Relaxed structures from a DFT study of P on Si's site at the C core of the basal 30° Shockley partial in SiC (P63mc)

They can include metastable forms and reference structures, such as a clean host or a free molecule. Learned potentials proposed many of the starting structures, and made any amorphous part.

The defect in the dipole's cell (C448PSi447, net moment 1 μB), relaxed in r2SCAN:
896
Lattice="19.1785 -20.1684 -0.681 18.2296 20.1684 0.7312 0 0 12.3107" pbc="T T T"
Si 20.818 -2.199 0.129
C 15.381 -0.332 0.067
Si 11.781 0.272 0.105
C 17.268 -17.957 0.192
Si 20.83 -17.331 0.195
C 20.885 -15.441 0.249
C 20.897 -5.353 0.24
Si 19.105 -4.728 0.226
C 19.053 -2.834 0.154
C 24.433 -2.801 0.183
Si 15.482 -2.22 0.184
Si 26.208 -2.138 0.195
C 15.551 -15.434 0.285
Si 19.111 -14.808 0.259
C 19.14 -12.913 0.29
C 24.501 -12.928 0.314
Si 15.584 -12.287 0.323
Si 20.924 -12.289 0.291
C 15.592 -10.402 0.323
C 20.932 -10.398 0.301
Si 17.368 -9.771 0.301
Si 22.713 -9.763 0.322
C 17.361 -7.878 0.282
C 22.706 -7.862 0.316
Si 15.581 -7.258 0.297
Si 20.918 -7.244 0.282
C 15.56 -5.374 0.268
Si 13.778 -4.75 0.308
Si 24.474 -4.697 0.277
C 13.732 -2.86 0.264
C 13.805 -12.903 0.363
C 10.257 -10.389 0.427
C 26.287 -10.406 0.384
Si 12.037 -9.771 0.375
C 12.033 -7.889 0.356
Si 10.255 -7.277 0.417
Si 26.285 -7.213 0.391
C 10.252 -5.403 0.427
C 26.281 -5.301 0.358
Si 28.07 -9.771 0.45
C 28.067 -7.858 0.476
Si 8.481 -4.785 0.509
Si 29.895 -4.7 0.543
Si 10.228 -2.278 0.453
C 10.182 -0.458 0.472
C 31.673 -5.352 0.596
C 8.479 -2.91 0.567
C 29.939 -2.802 0.603
C 3.222 -2.842 0.668
Si 5 -2.219 0.655
Si 31.753 -2.192 0.69
C 5.077 -0.323 0.748
P 8.669 0.246 0.726
C 31.879 -0.298 0.837
Si 3.322 0.315 0.775
Si 35.419 0.321 0.838
Si 30.141 0.344 0.91
C 3.422 2.204 0.873
Si 7.02 2.789 0.936
C 8.807 2.071 0.982
C 30.201 2.242 1.025
Si 33.737 2.845 0.961
C 7.087 4.679 0.996
Si 5.298 5.338 0.965
Si 7.111 7.858 1.04
Si 28.479 2.972 1.141
Si 10.698 5.288 1.12
Si 32.016 5.375 1.069
C 10.689 7.205 1.123
C 28.49 4.828 1.162
Si 26.71 5.422 1.24
C 26.708 7.299 1.232
Si 12.472 7.849 1.204
Si 28.487 7.907 1.172
C 12.464 9.751 1.215
Si 24.927 10.402 1.228
C 24.929 12.284 1.225
Si 12.472 12.921 1.247
C 24.999 2.253 1.314
Si 12.523 2.779 1.347
C 12.497 4.679 1.255
C 23.183 4.754 1.32
Si 16.078 5.348 1.323
Si 21.405 5.373 1.34
C 16.053 7.245 1.281
C 21.384 7.266 1.308
Si 17.828 7.875 1.302
Si 23.154 7.898 1.284
C 17.818 9.765 1.292
C 23.15 9.778 1.266
Si 14.248 10.388 1.261
Si 19.597 10.399 1.292
C 14.253 12.289 1.282
C 19.603 12.293 1.301
Si 17.827 12.915 1.309
Si 23.16 12.912 1.271
C 17.852 14.805 1.341
C 23.176 14.798 1.303
Si 16.08 15.437 1.339
Si 21.411 15.433 1.339
Si 25.074 0.353 1.435
C 14.343 2.186 1.418
C 19.707 2.216 1.424
Si 17.918 2.835 1.422
Si 23.224 2.865 1.369
C 17.866 4.725 1.355
C 16.131 17.333 1.401
Si 17.921 17.964 1.419
C 23.343 -0.297 1.523
Si 19.805 0.32 1.528
C 18.001 19.859 1.497
C 18.057 -0.322 1.564
Si 14.472 0.289 1.598
C 19.928 -17.959 1.721
Si 18.164 -17.328 1.739
C 16.393 -2.847 1.723
C 21.731 -2.823 1.691
Si 18.149 -2.21 1.679
Si 23.501 -2.182 1.687
C 12.721 -0.36 1.69
C 18.213 -15.439 1.793
Si 16.444 -14.805 1.823
Si 21.787 -14.812 1.797
C 21.817 -12.915 1.828
Si 18.25 -12.289 1.833
C 18.259 -10.402 1.838
Si 20.038 -9.767 1.837
C 14.698 -7.885 1.846
C 20.031 -7.872 1.823
Si 18.248 -7.252 1.814
C 18.226 -5.365 1.777
C 23.582 -5.335 1.818
Si 16.441 -4.739 1.788
Si 21.783 -4.718 1.773
C 27.207 -2.722 1.815
Si 12.841 -2.24 1.81
C 16.47 -12.912 1.853
Si 12.923 -12.274 1.913
Si 23.605 -12.294 1.85
C 12.928 -10.397 1.905
C 23.609 -10.397 1.868
Si 14.704 -9.773 1.866
Si 25.393 -9.761 1.913
C 25.388 -7.849 1.919
Si 12.919 -7.271 1.883
Si 23.598 -7.231 1.86
C 12.905 -5.392 1.867
Si 27.191 -4.655 1.903
Si 9.365 -9.772 1.974
C 9.363 -7.896 1.961
Si 7.59 -7.276 2.026
Si 28.965 -7.226 2.033
Si 11.129 -4.775 1.959
C 11.097 -2.887 1.987
C 7.595 -5.401 2.053
C 28.975 -5.32 2.05
Si 5.837 -4.749 2.112
Si 7.649 -2.264 2.13
Si 29.051 -2.16 2.143
Si 32.581 -4.723 2.16
C 5.866 -2.852 2.174
C 32.631 -2.826 2.228
Si 2.347 -2.208 2.219
C 7.769 -0.34 2.205
Si 34.43 -2.202 2.267
C 2.42 -0.312 2.294
Si 0.665 0.319 2.317
Si 5.98 0.301 2.295
Si 27.635 0.55 2.347
C 34.519 -0.306 2.366
Si 32.761 0.329 2.402
C 6.108 2.182 2.449
Si 4.33 2.827 2.433
C 29.274 -0.294 2.454
C 32.844 2.219 2.495
C 4.389 4.716 2.488
Si 9.789 2.711 2.631
Si 31.091 2.861 2.566
C 9.787 4.631 2.619
C 31.124 4.75 2.614
Si 7.999 5.304 2.559
C 8.007 7.216 2.584
C 27.62 2.369 2.704
Si 29.369 5.419 2.694
C 29.376 7.296 2.703
Si 9.792 7.845 2.651
C 9.787 9.751 2.678
Si 11.569 10.39 2.744
Si 25.851 2.918 2.824
C 25.827 4.792 2.797
Si 13.397 5.325 2.794
Si 24.054 5.398 2.844
C 13.376 7.228 2.757
C 18.722 7.255 2.848
C 24.043 7.283 2.82
Si 15.155 7.864 2.808
Si 20.494 7.885 2.845
Si 25.817 7.905 2.777
C 15.144 9.758 2.805
C 20.486 9.772 2.83
C 25.815 9.779 2.759
Si 16.926 10.393 2.828
Si 22.263 10.404 2.81
C 11.569 12.298 2.771
C 16.932 12.291 2.843
C 22.268 12.293 2.812
Si 15.152 12.914 2.83
Si 20.495 12.916 2.84
C 11.607 2.124 2.886
C 22.358 2.23 2.928
Si 15.242 2.821 2.943
Si 20.578 2.848 2.949
C 15.193 4.712 2.863
C 20.528 4.736 2.891
Si 18.746 5.361 2.886
C 15.178 14.807 2.862
C 20.517 14.803 2.872
Si 18.749 15.436 2.889
C 18.795 17.33 2.947
C 26.054 -0.247 2.989
Si 22.447 0.335 3.042
C 17.042 2.206 2.971
C 15.425 -0.336 3.128
C 20.701 -0.311 3.087
Si 17.161 0.31 3.086
C 19.052 -2.834 3.233
Si 20.816 -2.199 3.209
C 17.267 -17.957 3.269
Si 20.83 -17.331 3.273
C 20.884 -15.441 3.327
Si 19.11 -14.808 3.337
C 15.569 -5.38 3.344
C 20.897 -5.354 3.319
Si 19.106 -4.729 3.304
C 13.758 -2.875 3.331
C 24.448 -2.788 3.26
Si 15.502 -2.224 3.255
Si 26.236 -2.118 3.279
Si 11.793 0.233 3.258
C 15.551 -15.434 3.362
C 13.806 -12.904 3.441
C 19.139 -12.913 3.368
C 24.498 -12.924 3.391
Si 15.584 -12.288 3.4
Si 20.924 -12.289 3.368
C 15.593 -10.405 3.399
C 20.931 -10.398 3.379
Si 17.37 -9.773 3.378
Si 22.713 -9.764 3.4
C 12.034 -7.896 3.433
C 17.365 -7.881 3.359
C 22.706 -7.863 3.394
Si 15.586 -7.263 3.374
Si 20.918 -7.244 3.36
C 26.283 -5.301 3.433
Si 13.79 -4.763 3.382
Si 24.479 -4.69 3.354
C 10.256 -10.39 3.505
C 26.288 -10.406 3.461
Si 12.037 -9.776 3.452
Si 28.071 -9.77 3.527
Si 10.252 -7.292 3.489
Si 26.285 -7.213 3.468
C 10.247 -5.426 3.499
C 28.067 -7.858 3.553
Si 8.478 -4.791 3.589
Si 29.893 -4.701 3.625
Si 10.24 -2.328 3.598
C 31.672 -5.352 3.675
C 8.473 -2.911 3.651
C 3.215 -2.844 3.743
C 29.935 -2.804 3.693
Si 4.992 -2.221 3.73
Si 31.748 -2.188 3.775
C 5.067 -0.326 3.807
Si 3.317 0.314 3.842
C 31.86 -0.294 3.933
Si 8.598 0.264 3.861
Si 35.42 0.321 3.916
Si 30.101 0.352 4.005
C 3.42 2.204 3.951
Si 7.03 2.803 4.026
Si 33.737 2.846 4.038
Si 5.297 5.344 4.043
C 10.221 -0.515 4.15
C 8.809 2.136 4.089
C 30.204 2.24 4.109
C 7.08 4.694 4.076
Si 32.017 5.375 4.146
Si 7.111 7.858 4.117
Si 28.474 2.928 4.228
C 28.485 4.803 4.244
Si 10.701 5.289 4.194
C 10.69 7.205 4.197
C 12.504 4.683 4.323
Si 26.711 5.416 4.318
C 26.709 7.295 4.309
Si 12.473 7.85 4.28
Si 28.486 7.907 4.25
C 12.464 9.751 4.292
C 23.149 9.778 4.344
Si 14.249 10.388 4.338
Si 24.927 10.401 4.306
C 24.929 12.283 4.303
Si 12.472 12.921 4.325
Si 23.159 12.91 4.348
C 24.998 2.262 4.388
Si 12.541 2.787 4.415
Si 23.224 2.866 4.445
C 17.866 4.726 4.433
C 23.182 4.754 4.398
Si 16.078 5.348 4.401
Si 21.404 5.373 4.418
C 16.053 7.245 4.359
C 21.384 7.266 4.386
Si 17.828 7.875 4.38
Si 23.153 7.898 4.361
C 17.818 9.765 4.369
Si 19.597 10.399 4.37
C 14.253 12.289 4.359
C 19.604 12.293 4.379
Si 17.827 12.915 4.387
C 17.852 14.804 4.419
C 23.173 14.794 4.378
Si 16.081 15.437 4.417
Si 21.408 15.431 4.416
Si 25.113 0.37 4.496
C 14.362 2.188 4.487
C 19.708 2.216 4.503
Si 17.92 2.836 4.5
C 16.132 17.333 4.478
Si 17.921 17.963 4.496
C 18.056 -0.32 4.649
C 23.363 -0.289 4.585
Si 14.544 0.292 4.648
Si 19.805 0.32 4.61
C 18.001 19.859 4.575
C 12.852 -0.372 4.724
C 19.929 -17.959 4.799
Si 18.164 -17.329 4.817
Si 21.784 -4.716 4.85
C 16.395 -2.846 4.805
C 21.734 -2.82 4.767
Si 18.151 -2.209 4.76
Si 23.506 -2.174 4.759
C 18.213 -15.439 4.871
Si 16.444 -14.805 4.902
Si 21.786 -14.81 4.876
C 16.469 -12.913 4.932
C 21.816 -12.913 4.906
Si 18.25 -12.289 4.912
Si 23.605 -12.294 4.929
C 18.259 -10.402 4.917
C 23.61 -10.397 4.946
Si 14.708 -9.778 4.944
Si 20.038 -9.768 4.915
C 14.708 -7.896 4.923
C 20.031 -7.872 4.901
Si 18.248 -7.253 4.893
Si 23.598 -7.231 4.936
C 12.932 -5.424 4.942
C 18.227 -5.365 4.856
C 23.583 -5.335 4.892
Si 16.442 -4.74 4.867
C 27.198 -2.732 4.896
Si 12.881 -2.267 4.872
Si 12.924 -12.275 4.99
C 12.929 -10.398 4.984
Si 25.394 -9.761 4.99
C 9.363 -7.897 5.042
C 25.388 -7.849 4.996
Si 12.932 -7.29 4.96
Si 11.157 -4.844 5.019
Si 27.188 -4.659 4.981
C 11.172 -3.015 5.021
Si 9.364 -9.773 5.054
Si 7.589 -7.277 5.104
Si 28.965 -7.227 5.111
C 7.591 -5.403 5.13
C 28.973 -5.323 5.129
Si 5.829 -4.755 5.188
Si 32.583 -4.725 5.237
C 5.843 -2.868 5.249
Si 7.604 -2.252 5.208
Si 29.022 -2.148 5.222
C 32.637 -2.829 5.303
Si 2.349 -2.209 5.298
Si 34.433 -2.202 5.344
C 7.613 -0.359 5.305
C 2.428 -0.313 5.374
C 34.527 -0.307 5.442
Si 0.668 0.318 5.396
Si 5.925 0.303 5.378
C 29.161 -0.263 5.515
Si 32.773 0.33 5.471
C 6.098 2.188 5.527
Si 4.329 2.832 5.512
C 32.847 2.221 5.573
Si 31.095 2.864 5.64
C 4.386 4.721 5.566
Si 8.003 5.308 5.636
Si 9.805 2.735 5.69
C 9.797 4.649 5.701
C 31.126 4.752 5.691
C 8.008 7.22 5.662
Si 9.793 7.846 5.729
C 27.591 2.373 5.778
Si 29.371 5.421 5.763
C 13.375 7.229 5.835
C 29.377 7.298 5.778
C 9.787 9.752 5.755
C 25.815 9.779 5.837
Si 11.57 10.39 5.822
C 11.569 12.298 5.849
C 10.251 -0.521 5.908
C 11.643 2.152 5.945
Si 25.837 2.929 5.899
C 15.192 4.713 5.942
C 25.821 4.798 5.877
Si 13.396 5.327 5.872
Si 24.05 5.401 5.922
C 18.721 7.255 5.926
C 24.041 7.285 5.898
Si 15.154 7.864 5.886
Si 20.494 7.885 5.923
Si 25.817 7.904 5.854
C 15.144 9.758 5.883
C 20.486 9.771 5.908
Si 16.926 10.393 5.906
Si 22.263 10.404 5.888
C 16.932 12.29 5.921
C 22.268 12.293 5.891
Si 15.153 12.914 5.908
Si 20.496 12.915 5.919
C 15.179 14.806 5.94
C 25.948 -0.285 6.045
C 22.361 2.23 6.006
Si 15.242 2.823 6.021
Si 20.579 2.847 6.028
C 20.529 4.736 5.969
Si 18.746 5.36 5.965
C 20.517 14.803 5.951
Si 18.749 15.436 5.967
C 18.795 17.331 6.026
Si 22.458 0.336 6.113
Si 27.59 0.554 6.141
C 17.041 2.206 6.051
C 15.418 -0.332 6.222
C 20.709 -0.311 6.165
Si 11.885 0.26 6.173
Si 17.158 0.311 6.175
C 17.268 -17.957 6.348
C 19.054 -2.833 6.313
C 24.432 -2.8 6.339
Si 15.501 -2.221 6.339
Si 20.819 -2.199 6.287
Si 20.831 -17.331 6.351
C 15.551 -15.434 6.441
C 20.884 -15.441 6.404
Si 19.111 -14.808 6.415
C 19.14 -12.913 6.446
Si 20.924 -12.289 6.446
C 17.364 -7.88 6.438
Si 20.919 -7.244 6.438
C 15.568 -5.378 6.424
C 20.898 -5.353 6.396
Si 19.106 -4.728 6.383
Si 24.473 -4.697 6.432
C 13.756 -2.87 6.418
Si 26.208 -2.137 6.351
C 13.805 -12.904 6.52
C 24.501 -12.927 6.469
Si 15.584 -12.288 6.48
C 15.593 -10.405 6.48
C 20.932 -10.398 6.457
C 26.288 -10.405 6.539
Si 12.037 -9.775 6.531
Si 17.369 -9.772 6.457
Si 22.713 -9.763 6.478
C 12.034 -7.895 6.511
C 22.706 -7.862 6.472
Si 15.585 -7.262 6.452
Si 26.285 -7.213 6.546
C 26.281 -5.301 6.513
Si 13.789 -4.761 6.461
Si 10.261 -2.328 6.493
C 10.257 -10.39 6.584
Si 28.071 -9.771 6.605
C 28.067 -7.858 6.631
Si 10.253 -7.291 6.571
C 10.249 -5.425 6.574
Si 8.483 -4.784 6.657
Si 29.895 -4.7 6.698
C 8.489 -2.904 6.7
C 31.673 -5.352 6.752
C 3.216 -2.844 6.824
C 29.939 -2.802 6.758
Si 4.993 -2.22 6.81
Si 31.753 -2.192 6.845
Si 8.671 0.238 6.77
C 5.06 -0.326 6.907
Si 3.317 0.314 6.934
C 31.879 -0.298 6.992
Si 35.419 0.321 6.995
C 3.421 2.204 7.03
Si 30.141 0.344 7.065
C 8.849 2.11 7.147
Si 7.051 2.785 7.095
Si 33.737 2.845 7.117
Si 5.302 5.338 7.119
C 30.201 2.242 7.18
C 7.09 4.683 7.151
Si 32.016 5.375 7.225
Si 7.111 7.859 7.195
Si 28.479 2.972 7.297
C 28.49 4.828 7.318
Si 10.701 5.297 7.275
C 10.69 7.211 7.278
Si 28.487 7.905 7.328
C 12.502 4.69 7.404
Si 26.709 5.421 7.395
C 16.052 7.245 7.437
C 26.708 7.298 7.387
Si 12.473 7.851 7.359
Si 23.154 7.898 7.44
C 12.465 9.752 7.37
C 17.818 9.765 7.447
C 23.15 9.778 7.422
Si 14.249 10.388 7.416
Si 19.597 10.399 7.448
Si 24.927 10.401 7.384
C 14.253 12.29 7.437
C 24.929 12.283 7.382
Si 12.472 12.921 7.403
Si 23.159 12.909 7.428
C 24.998 2.253 7.47
Si 12.538 2.797 7.491
Si 23.223 2.865 7.526
C 17.865 4.726 7.512
C 23.182 4.754 7.477
Si 16.076 5.348 7.48
Si 21.404 5.373 7.497
C 21.384 7.265 7.464
Si 17.828 7.875 7.458
C 19.604 12.293 7.457
Si 17.827 12.915 7.465
C 17.852 14.805 7.497
C 23.173 14.792 7.46
Si 16.081 15.437 7.495
Si 21.409 15.431 7.495
Si 25.074 0.353 7.591
C 14.351 2.192 7.565
C 19.706 2.216 7.581
Si 17.917 2.836 7.579
C 16.131 17.333 7.557
Si 17.921 17.963 7.576
C 18.055 -0.32 7.73
C 23.344 -0.297 7.68
Si 14.484 0.297 7.725
Si 19.805 0.32 7.69
C 18.002 19.859 7.655
C 21.731 -2.823 7.849
Si 18.149 -2.209 7.84
Si 23.501 -2.182 7.843
C 12.731 -0.353 7.783
C 19.929 -17.959 7.876
Si 18.164 -17.329 7.895
C 18.214 -15.439 7.949
C 18.225 -5.364 7.934
Si 16.44 -4.737 7.947
Si 21.783 -4.718 7.929
C 16.392 -2.844 7.887
Si 12.843 -2.24 7.942
Si 16.444 -14.805 7.979
Si 21.79 -14.814 7.952
C 16.47 -12.912 8.01
C 21.817 -12.916 7.983
Si 18.25 -12.289 7.99
Si 23.605 -12.294 8.005
C 18.259 -10.401 7.995
C 23.61 -10.397 8.023
Si 14.704 -9.772 8.021
Si 20.038 -9.767 7.993
C 14.698 -7.884 8
C 20.031 -7.872 7.979
Si 12.919 -7.27 8.037
Si 18.247 -7.252 7.971
Si 23.598 -7.231 8.015
C 12.906 -5.391 8.019
C 23.582 -5.335 7.973
C 27.207 -2.722 7.97
Si 12.923 -12.274 8.069
C 12.928 -10.397 8.062
Si 9.365 -9.771 8.133
Si 25.394 -9.761 8.068
C 9.364 -7.893 8.122
C 25.388 -7.849 8.074
Si 11.13 -4.777 8.085
Si 27.191 -4.655 8.058
C 11.1 -2.887 8.072
Si 7.591 -7.273 8.181
Si 28.966 -7.226 8.188
C 7.598 -5.396 8.206
C 28.975 -5.32 8.206
Si 5.838 -4.749 8.264
Si 32.581 -4.723 8.315
C 5.869 -2.857 8.322
Si 7.652 -2.252 8.278
Si 29.051 -2.16 8.299
C 32.631 -2.826 8.383
Si 2.349 -2.208 8.376
Si 34.43 -2.202 8.423
C 7.771 -0.361 8.362
Si 6.006 0.293 8.434
C 2.424 -0.313 8.457
C 34.519 -0.306 8.522
Si 0.668 0.319 8.476
Si 27.635 0.55 8.502
C 29.274 -0.294 8.61
Si 32.761 0.329 8.558
C 6.12 2.179 8.601
Si 4.34 2.824 8.585
C 4.392 4.715 8.642
C 32.844 2.219 8.651
Si 31.091 2.861 8.721
Si 8.002 5.308 8.713
C 8.007 7.22 8.739
Si 9.795 2.726 8.764
C 9.792 4.645 8.778
C 31.124 4.75 8.77
Si 29.369 5.419 8.849
Si 9.792 7.846 8.808
C 9.787 9.752 8.834
C 27.62 2.369 8.86
C 13.374 7.23 8.914
C 29.376 7.297 8.859
Si 25.818 7.906 8.933
C 25.816 9.78 8.915
Si 11.569 10.39 8.9
C 11.569 12.298 8.927
C 11.629 2.161 9.024
Si 25.852 2.918 8.979
C 15.189 4.712 9.02
C 20.527 4.737 9.047
C 25.827 4.792 8.953
Si 13.394 5.328 8.953
Si 18.745 5.361 9.043
Si 24.054 5.398 8.999
C 18.721 7.255 9.004
C 24.043 7.284 8.976
Si 15.154 7.865 8.964
Si 20.494 7.885 9.001
C 15.144 9.758 8.961
C 20.486 9.771 8.985
Si 16.925 10.394 8.984
Si 22.263 10.404 8.966
C 16.932 12.291 8.998
C 22.268 12.293 8.97
Si 15.152 12.914 8.986
Si 20.496 12.916 8.997
C 15.178 14.807 9.018
C 20.518 14.803 9.029
Si 18.749 15.436 9.046
C 26.055 -0.247 9.144
C 17.035 2.206 9.129
C 22.356 2.23 9.084
Si 15.236 2.821 9.101
Si 20.577 2.848 9.106
C 18.796 17.33 9.104
C 20.7 -0.311 9.246
Si 17.138 0.31 9.247
Si 22.446 0.335 9.2
C 15.383 -0.331 9.291
Si 11.827 0.281 9.297
C 17.268 -17.957 9.424
Si 20.833 -17.333 9.427
C 19.051 -2.834 9.392
C 24.449 -2.788 9.415
Si 15.483 -2.219 9.413
Si 20.815 -2.199 9.366
Si 26.236 -2.118 9.434
C 15.551 -15.434 9.518
C 20.886 -15.443 9.481
Si 19.111 -14.809 9.492
C 19.14 -12.914 9.523
C 24.499 -12.925 9.546
Si 20.924 -12.289 9.523
C 20.932 -10.398 9.535
Si 17.368 -9.77 9.534
C 17.361 -7.878 9.515
C 22.706 -7.863 9.55
Si 15.581 -7.258 9.53
Si 20.918 -7.244 9.516
C 15.559 -5.372 9.5
C 20.896 -5.354 9.475
Si 13.778 -4.749 9.539
Si 19.104 -4.728 9.461
Si 24.48 -4.69 9.509
C 13.73 -2.857 9.49
C 13.806 -12.903 9.597
Si 15.584 -12.287 9.557
C 15.592 -10.402 9.556
C 26.288 -10.405 9.617
Si 12.036 -9.77 9.608
Si 22.713 -9.764 9.556
C 12.033 -7.887 9.589
Si 10.255 -7.274 9.646
Si 26.285 -7.213 9.623
C 26.283 -5.301 9.589
C 10.237 -0.498 9.639
C 10.257 -10.387 9.662
Si 28.071 -9.77 9.683
C 28.067 -7.858 9.709
C 10.252 -5.396 9.651
Si 8.478 -4.779 9.742
Si 10.24 -2.317 9.666
C 31.672 -5.352 9.83
Si 29.893 -4.701 9.781
C 8.477 -2.903 9.801
C 29.935 -2.804 9.848
C 3.226 -2.841 9.899
Si 5.008 -2.22 9.882
Si 31.747 -2.188 9.93
C 5.101 -0.325 9.966
Si 3.336 0.312 10.001
Si 8.651 0.272 9.983
C 31.859 -0.294 10.088
Si 35.421 0.321 10.072
C 3.426 2.202 10.104
Si 30.101 0.352 10.16
C 8.826 2.138 10.237
Si 7.04 2.8 10.174
Si 33.738 2.846 10.194
C 7.083 4.691 10.229
Si 5.299 5.342 10.197
C 30.204 2.24 10.264
Si 32.017 5.375 10.302
Si 7.111 7.859 10.273
Si 28.474 2.928 10.383
C 28.486 4.804 10.4
Si 10.696 5.29 10.354
C 10.687 7.206 10.357
Si 12.472 7.849 10.438
Si 28.487 7.909 10.406
C 12.464 9.75 10.448
C 24.998 2.262 10.544
C 12.499 4.687 10.485
Si 26.712 5.417 10.473
C 16.052 7.244 10.515
C 21.384 7.266 10.541
C 26.709 7.296 10.465
Si 17.828 7.875 10.536
Si 23.154 7.898 10.517
C 17.818 9.765 10.525
C 23.15 9.779 10.499
Si 14.248 10.388 10.494
Si 19.597 10.399 10.526
Si 24.927 10.403 10.461
C 14.253 12.289 10.515
C 19.603 12.293 10.535
C 24.93 12.286 10.458
Si 12.472 12.921 10.481
Si 17.827 12.915 10.543
Si 23.16 12.912 10.504
C 23.177 14.797 10.535
C 14.346 2.191 10.647
Si 12.531 2.793 10.575
Si 23.224 2.866 10.6
C 17.864 4.725 10.589
C 23.182 4.755 10.553
Si 16.075 5.347 10.558
Si 21.405 5.374 10.573
C 17.853 14.805 10.575
Si 16.081 15.437 10.573
Si 21.412 15.433 10.572
C 16.132 17.333 10.634
C 23.364 -0.289 10.74
Si 25.113 0.37 10.651
C 19.703 2.215 10.659
Si 17.914 2.834 10.657
Si 17.922 17.964 10.652
C 18.002 19.859 10.732
C 18.04 -0.321 10.805
Si 14.476 0.296 10.818
Si 19.796 0.319 10.766
C 21.735 -2.82 10.922
Si 18.141 -2.209 10.915
Si 23.506 -2.174 10.915
C 12.735 -0.348 10.898
C 19.931 -17.96 10.953
Si 18.165 -17.329 10.972
C 18.214 -15.44 11.026
Si 21.787 -14.811 11.03
Si 18.245 -7.251 11.048
C 18.222 -5.363 11.011
C 23.583 -5.335 11.047
Si 16.435 -4.736 11.023
Si 21.785 -4.716 11.005
C 16.381 -2.842 10.961
Si 12.839 -2.235 11.035
Si 16.444 -14.805 11.057
C 16.47 -12.912 11.087
C 21.817 -12.914 11.061
Si 12.923 -12.272 11.146
Si 18.25 -12.289 11.067
Si 23.605 -12.294 11.083
C 12.928 -10.394 11.139
C 18.259 -10.401 11.072
C 23.61 -10.397 11.102
Si 14.704 -9.771 11.099
Si 20.037 -9.767 11.07
Si 25.394 -9.761 11.146
C 14.699 -7.885 11.078
C 20.029 -7.871 11.056
Si 12.921 -7.27 11.116
Si 23.598 -7.231 11.091
C 12.91 -5.394 11.099
Si 27.189 -4.659 11.136
C 27.198 -2.732 11.051
Si 9.367 -9.766 11.209
C 9.366 -7.885 11.197
C 25.388 -7.849 11.152
Si 11.136 -4.782 11.183
C 11.112 -2.914 11.198
Si 7.59 -7.273 11.259
Si 28.965 -7.227 11.266
C 7.596 -5.398 11.286
C 28.973 -5.324 11.284
Si 5.837 -4.748 11.344
Si 32.582 -4.725 11.392
C 5.864 -2.853 11.406
Si 7.638 -2.249 11.377
Si 29.022 -2.149 11.378
C 32.636 -2.829 11.459
Si 2.354 -2.208 11.452
Si 34.433 -2.202 11.499
C 2.436 -0.312 11.528
C 7.706 -0.325 11.527
Si 5.958 0.308 11.536
C 34.526 -0.307 11.596
Si 0.672 0.318 11.55
Si 32.772 0.33 11.626
C 29.161 -0.263 11.67
C 6.1 2.189 11.677
C 32.847 2.22 11.728
Si 4.328 2.831 11.663
C 4.387 4.719 11.72
Si 9.793 2.722 11.834
Si 31.095 2.864 11.795
C 31.126 4.752 11.846
Si 7.999 5.307 11.791
C 8.006 7.218 11.818
C 27.591 2.373 11.933
C 9.786 4.637 11.864
Si 29.371 5.422 11.918
C 29.377 7.298 11.933
Si 9.792 7.845 11.886
C 9.786 9.752 11.912
C 25.822 4.799 12.032
Si 13.392 5.324 12.032
C 13.374 7.227 11.993
Si 15.154 7.864 12.042
Si 25.818 7.907 12.009
C 15.143 9.757 12.039
C 25.817 9.782 11.992
Si 11.569 10.39 11.977
Si 22.263 10.405 12.043
C 11.569 12.298 12.005
C 22.269 12.295 12.046
C 11.617 2.157 12.11
Si 25.837 2.929 12.054
C 15.188 4.711 12.099
C 20.529 4.736 12.124
Si 18.746 5.36 12.12
Si 24.051 5.402 12.077
C 18.722 7.255 12.081
C 24.042 7.286 12.053
Si 20.494 7.885 12.078
C 20.487 9.772 12.063
Si 16.925 10.393 12.062
C 16.932 12.29 12.076
Si 15.152 12.913 12.064
Si 20.496 12.916 12.074
C 15.179 14.806 12.095
C 20.519 14.804 12.106
Si 18.75 15.437 12.123
C 25.948 -0.285 12.2
C 17.033 2.205 12.208
C 22.36 2.23 12.16
Si 15.232 2.819 12.182
Si 20.579 2.847 12.182
C 18.798 17.332 12.181
C 20.708 -0.311 12.316
Si 17.136 0.31 12.328
Si 22.458 0.335 12.266
Si 27.59 0.554 12.296
